Relaxed surfaces of Tl2Ca3O6 (Pbam)

Miller indices refer to the conventional cell with roughly a = 11.3 Å, b = 16.5 Å, c = 3.3 Å. A slab's termination, or an adsorbate's site, needn't be the most stable one. Unless it was free, the lattice is the bulk crystal's, which may come from another functional.

A (100) slab (24 Ca, 48 O and 16 Tl atoms), relaxed in r2SCAN:
88
Lattice="6.6745 0 0 0 16.5208 0 0 0 26.2865" pbc="T T F"
O 6.478 8.661 6.556
O 1.684 16.074 6.569
O 3.566 2.531 6.952
O 0.253 2.723 7.021
O 2.828 6.11 6.985
Tl 3.224 10.695 7.147
O 4.107 5.442 7.24
Tl 6.526 10.505 7.372
Tl 3.283 0.705 7.654
Tl 0.212 0.809 7.706
Ca 4.765 7.52 7.7
Ca 1.656 14.207 7.679
Ca 2.03 3.909 7.826
Ca 1.48 7.663 7.8
Ca 4.963 14.067 7.76
Ca 5.172 3.611 8.072
O 6.607 12.471 8.083
O 3.297 12.646 8.377
O 6.584 15.346 8.705
O 3.46 15.411 8.727
O 1.59 9.853 8.779
O 4.831 9.86 8.813
O 6.509 7.156 9.322
O 1.742 1.466 9.448
O 5.219 1.599 9.534
O 3.191 7.221 9.452
O 0.094 4.423 9.631
O 3.362 4.242 9.798
Ca 1.612 11.949 10.036
Ca 4.862 11.935 10.079
Tl 3.226 9.046 10.441
Tl 6.542 8.984 10.402
Ca 1.739 15.871 10.439
Ca 5.073 15.934 10.412
Ca 1.648 5.796 10.639
Ca 4.94 5.789 10.593
Tl 0.088 2.585 10.833
Tl 3.399 2.392 10.921
O 6.589 10.917 11.28
O 3.239 10.946 11.367
O 1.745 13.753 11.367
O 4.978 13.784 11.392
O 3.401 0.193 11.809
O 1.55 8.248 11.88
O 4.887 8.272 11.905
O 0.064 16.329 11.977
O 1.642 2.739 12.394
O 5.083 2.769 12.419
O 6.577 5.576 12.419
O 3.252 5.605 12.507
Tl 0.061 14.13 12.865
Tl 3.425 13.937 12.952
Ca 4.985 10.726 13.148
Ca 1.602 10.734 13.193
Ca 5.077 0.652 13.347
Tl 6.563 7.477 13.344
Ca 1.736 0.588 13.374
Tl 3.205 7.539 13.383
Ca 1.525 4.587 13.707
Ca 4.95 4.573 13.75
O 0.024 12.281 13.988
O 3.429 12.099 14.154
O 6.529 9.302 14.335
O 1.882 14.923 14.252
O 5.08 15.057 14.338
O 3.173 9.366 14.465
O 1.494 6.663 14.973
O 4.927 6.669 15.007
O 0.123 1.112 15.057
O 3.247 1.176 15.081
O 6.634 3.876 15.409
O 3.269 4.051 15.703
Ca 1.837 12.911 15.714
Ca 1.625 2.455 16.027
Ca 4.818 8.858 15.986
Ca 5.371 12.613 15.962
Ca 4.994 2.316 16.107
Ca 1.428 9.002 16.085
Tl 3.549 15.714 16.08
Tl 6.62 15.817 16.131
Tl 3.188 6.017 16.414
O 0.769 11.08 16.544
Tl 6.562 5.827 16.639
O 6.165 10.412 16.802
O 3.593 13.799 16.764
O 0.232 13.992 16.833
O 5.024 0.449 17.216
O 3.14 7.861 17.23

A (100) slab with H2O added as an adsorbate (24 Ca, 2 H, 49 O and 16 Tl atoms), relaxed in r2SCAN with the first 26 atoms held:
91
Lattice="6.6745 0 0 0 16.5208 0 0 0 26.2865" pbc="T T F"
O 6.478 8.661 6.556
O 1.684 16.074 6.569
O 3.566 2.531 6.952
O 0.253 2.723 7.021
O 2.828 6.11 6.985
Tl 3.224 10.695 7.147
O 4.107 5.442 7.24
Tl 6.526 10.505 7.372
Tl 3.283 0.705 7.654
Tl 0.212 0.809 7.706
Ca 4.765 7.52 7.7
Ca 1.656 14.207 7.679
Ca 2.03 3.909 7.826
Ca 1.48 7.663 7.8
Ca 4.963 14.067 7.76
Ca 5.172 3.611 8.072
O 6.607 12.471 8.083
O 3.297 12.646 8.377
O 6.584 15.346 8.705
O 3.46 15.411 8.727
O 1.59 9.853 8.779
O 4.831 9.86 8.813
O 6.509 7.156 9.322
O 1.742 1.466 9.448
O 5.219 1.599 9.534
O 3.191 7.221 9.452
O 0.096 4.428 9.628
O 3.364 4.247 9.795
Ca 1.616 11.944 10.043
Ca 4.864 11.927 10.077
Tl 3.229 9.042 10.448
Tl 6.546 8.98 10.408
Ca 1.736 15.868 10.428
Ca 5.07 15.931 10.408
Ca 4.947 5.787 10.595
Ca 1.655 5.79 10.653
Tl 0.09 2.591 10.825
Tl 3.401 2.396 10.91
O 6.591 10.913 11.29
O 3.241 10.944 11.381
O 1.755 13.751 11.397
O 4.979 13.778 11.366
O 3.385 0.189 11.797
O 1.555 8.237 11.881
O 4.891 8.265 11.91
O 0.073 16.332 11.96
O 1.646 2.748 12.385
O 5.085 2.776 12.399
O 6.589 5.562 12.432
O 3.254 5.594 12.522
Tl 0.034 14.129 12.849
Tl 3.409 13.946 12.955
Ca 1.598 10.738 13.211
Ca 4.98 10.723 13.161
Ca 1.727 0.62 13.342
Ca 5.069 0.655 13.323
Tl 6.571 7.464 13.35
Tl 3.21 7.529 13.391
Ca 1.533 4.557 13.749
Ca 4.957 4.568 13.748
O 0.019 12.289 14.003
O 3.416 12.121 14.192
O 6.538 9.291 14.336
O 1.821 14.97 14.298
O 5.024 15.012 14.263
O 3.179 9.364 14.466
O 0.038 1.094 15.028
O 3.377 1.162 15.023
O 1.505 6.646 14.987
O 4.935 6.664 15.009
O 6.637 3.857 15.442
O 3.293 4.025 15.725
Ca 1.789 12.923 15.744
Ca 5.287 12.678 15.909
Ca 4.827 8.86 15.989
Tl 3.446 15.767 16.017
Ca 1.657 2.348 16.119
Ca 5.022 2.358 16.119
Ca 1.437 8.986 16.083
Tl 0.057 15.819 16.068
Tl 3.206 5.998 16.421
O 0.791 11.061 16.554
Tl 6.573 5.817 16.651
O 6.146 10.458 16.771
O 3.552 13.908 16.791
O 0.142 14.011 16.847
O 3.151 7.849 17.232
O 1.776 0.532 17.415
O 5.089 0.565 17.444
H 1.751 0.131 18.286
H 5.033 0.135 18.299

A (100) slab with H2O added as an adsorbate (24 Ca, 2 H, 49 O and 16 Tl atoms), relaxed in r2SCAN with the first 26 atoms held:
91
Lattice="6.6745 0 0 0 16.5208 0 0 0 26.2865" pbc="T T F"
O 6.478 8.661 6.556
O 1.684 16.074 6.569
O 3.566 2.531 6.952
O 0.253 2.723 7.021
O 2.828 6.11 6.985
Tl 3.224 10.695 7.147
O 4.107 5.442 7.24
Tl 6.526 10.505 7.372
Tl 3.283 0.705 7.654
Tl 0.212 0.809 7.706
Ca 4.765 7.52 7.7
Ca 1.656 14.207 7.679
Ca 2.03 3.909 7.826
Ca 1.48 7.663 7.8
Ca 4.963 14.067 7.76
Ca 5.172 3.611 8.072
O 6.607 12.471 8.083
O 3.297 12.646 8.377
O 6.584 15.346 8.705
O 3.46 15.411 8.727
O 1.59 9.853 8.779
O 4.831 9.86 8.813
O 6.509 7.156 9.322
O 1.742 1.466 9.448
O 5.219 1.599 9.534
O 3.191 7.221 9.452
O 0.105 4.429 9.605
O 3.368 4.241 9.778
Ca 1.611 11.936 10.027
Ca 4.862 11.915 10.064
Tl 6.537 8.977 10.413
Ca 1.758 15.887 10.444
Ca 5.084 15.948 10.419
Tl 3.221 9.04 10.451
Ca 4.933 5.785 10.603
Ca 1.647 5.791 10.657
Tl 0.095 2.615 10.811
Tl 3.406 2.4 10.903
O 6.585 10.924 11.286
O 4.996 13.782 11.34
O 3.233 10.956 11.375
O 1.775 13.756 11.367
O 3.413 0.174 11.838
O 1.542 8.296 11.896
O 4.877 8.316 11.921
O 0.099 16.289 12.014
O 1.653 2.724 12.362
O 5.092 2.763 12.371
O 6.572 5.561 12.401
O 3.235 5.6 12.475
Tl 0.051 14.112 12.809
Tl 3.426 13.9 12.897
Ca 4.96 10.669 13.145
Ca 1.579 10.679 13.177
Ca 1.771 0.654 13.386
Ca 5.11 0.703 13.368
Tl 6.55 7.449 13.352
Tl 3.189 7.511 13.398
Ca 1.509 4.525 13.766
Ca 4.928 4.541 13.764
O 0.065 12.312 13.991
O 3.451 12.128 14.178
O 6.519 9.299 14.332
O 1.886 14.955 14.324
O 5.054 15.018 14.273
O 3.16 9.371 14.473
O 1.474 6.683 14.938
O 0.104 1.083 14.989
O 4.903 6.684 14.956
O 3.412 1.044 15.235
O 3.218 4.072 15.445
O 6.573 3.898 15.457
Ca 1.811 12.859 15.714
Ca 5.365 12.593 15.923
Tl 3.506 15.6 15.897
Tl 0.099 15.817 15.948
Ca 4.798 8.81 15.991
Ca 1.415 8.959 16.075
Ca 1.612 2.437 16.409
Ca 4.965 2.446 16.436
Tl 3.166 5.93 16.37
O 0.727 11.073 16.539
Tl 6.537 5.841 16.643
O 6.11 10.427 16.795
O 3.595 13.823 16.793
O 0.185 14.057 16.802
O 3.119 7.771 17.199
O 6.621 1.359 17.638
O 3.279 2.632 17.921
H 6.617 1.181 18.582
H 3.27 2.419 18.855

A (100) slab (24 Ca, 48 O and 16 Tl atoms), relaxed in r2SCAN with the first 26 atoms held:
88
Lattice="6.6745 0 0 0 16.5208 0 0 0 26.2865" pbc="T T F"
O 6.478 8.661 6.556
O 1.684 16.074 6.569
O 3.566 2.531 6.952
O 0.253 2.723 7.021
O 2.828 6.11 6.985
Tl 3.224 10.695 7.147
O 4.107 5.442 7.24
Tl 6.526 10.505 7.372
Tl 3.283 0.705 7.654
Tl 0.212 0.809 7.706
Ca 4.765 7.52 7.7
Ca 1.656 14.207 7.679
Ca 2.03 3.909 7.826
Ca 1.48 7.663 7.8
Ca 4.963 14.067 7.76
Ca 5.172 3.611 8.072
O 6.607 12.471 8.083
O 3.297 12.646 8.377
O 6.584 15.346 8.705
O 3.46 15.411 8.727
O 1.59 9.853 8.779
O 4.831 9.86 8.813
O 6.509 7.156 9.322
O 1.742 1.466 9.448
O 5.219 1.599 9.534
O 3.191 7.221 9.452
O 0.091 4.424 9.634
O 3.361 4.234 9.805
Ca 1.607 11.943 10.017
Ca 4.871 11.918 10.054
Tl 3.225 9.046 10.445
Tl 6.542 8.977 10.406
Ca 1.748 15.891 10.438
Ca 5.071 15.946 10.412
Ca 1.651 5.788 10.648
Ca 4.939 5.78 10.592
Tl 0.086 2.591 10.839
Tl 3.398 2.384 10.936
O 6.591 10.909 11.281
O 1.738 13.754 11.337
O 5.02 13.777 11.298
O 3.238 10.958 11.368
O 3.392 0.217 11.826
O 1.55 8.27 11.889
O 4.883 8.301 11.922
O 0.082 16.311 11.985
O 1.639 2.73 12.407
O 5.082 2.763 12.426
O 6.58 5.58 12.416
O 3.247 5.605 12.505
Tl 3.415 13.875 12.827
Tl 0.043 14.159 12.841
Ca 4.971 10.706 13.142
Ca 1.596 10.723 13.17
Ca 1.697 0.597 13.421
Ca 5.127 0.639 13.38
Tl 3.2 7.536 13.392
Tl 6.564 7.477 13.351
Ca 1.526 4.57 13.733
Ca 4.948 4.58 13.744
O 0.042 12.316 13.962
O 3.425 12.115 14.171
O 1.932 14.924 14.219
O 4.943 14.951 14.162
O 6.53 9.311 14.338
O 3.162 9.382 14.458
O 0.049 1.056 14.997
O 1.498 6.681 14.965
O 4.913 6.698 14.992
O 3.372 1.104 15.335
O 6.617 3.943 15.387
Ca 1.765 12.956 15.65
O 3.273 4.04 15.727
Ca 5.321 12.712 15.838
Tl 3.493 15.576 15.785
Ca 4.802 8.886 15.981
Ca 1.423 9.054 16.074
Ca 1.517 2.422 16.163
Ca 5.144 2.409 16.176
Tl 3.186 6.016 16.414
O 0.723 11.157 16.526
Tl 6.56 5.877 16.637
O 6.095 10.523 16.742
O 0.145 14.2 16.693
O 3.552 13.847 16.801
Tl 0.053 16.149 16.848
O 3.121 7.875 17.209
O 6.671 1.503 17.651
